Relaxed surfaces of ZrMo2O8 (P-3m1)

Miller indices refer to the conventional cell with roughly a = 5.9 Å, c = 5.8 Å. A slab's termination, or an adsorbate's site, needn't be the most stable one. Unless it was free, the lattice is the bulk crystal's, which may come from another functional.

A (0001) slab (4 Mo, 16 O and 2 Zr atoms), relaxed in r2SCAN+rVV10:
22
Lattice="5.9224 0 0 -2.9612 5.129 0 0 0 27.3651" pbc="T T F"
O 2.961 1.71 7.417
Mo 2.961 1.71 9.094
O 1.485 0.857 9.665
O 4.437 0.857 9.665
O 2.961 3.414 9.665
Zr 0 0 10.833
O 0 1.727 12.005
O -1.465 4.265 12.005
O 1.465 4.265 12.005
Mo 0 3.419 12.583
O 2.961 1.71 13.081
O 0 3.419 14.284
Mo 2.961 1.71 14.782
O 1.496 0.864 15.36
O 4.426 0.864 15.36
O 2.961 3.402 15.36
Zr 0 0 16.532
O 0 1.715 17.7
O -1.476 4.272 17.7
O 1.476 4.272 17.7
Mo 0 3.419 18.271
O 0 3.419 19.948

A (0001) slab (6 Mo, 24 O and 3 Zr atoms), relaxed in r2SCAN+rVV10 with the first 13 atoms held:
33
Lattice="5.9224 0 0 -2.9612 5.129 0 0 0 32.891" pbc="T T F"
O 2.961 1.71 13.026
O 0 3.419 14.339
Mo 2.961 1.71 14.726
O 1.49 0.86 15.28
O 4.432 0.86 15.28
O 2.961 3.408 15.28
Zr 0 0 16.446
O 0 1.721 17.611
O -1.471 4.269 17.611
O 1.471 4.269 17.611
Mo 0 3.419 18.165
O 2.961 1.71 18.552
O 0 3.419 19.865
O 2.961 1.71 7.476
Mo 2.961 1.71 9.153
O 1.485 0.857 9.722
O 4.438 0.857 9.722
O 2.961 3.415 9.722
Zr 0 0 10.889
O 0 1.727 12.062
O -1.465 4.265 12.062
O 1.465 4.265 12.062
Mo 0 3.419 12.637
Mo 2.961 1.71 20.254
O 1.496 0.864 20.829
O 4.427 0.864 20.829
O 2.961 3.402 20.829
Zr 0 0 22.002
O 0 1.714 23.169
O -1.477 4.272 23.169
O 1.477 4.272 23.169
Mo 0 3.419 23.738
O 0 3.419 25.415
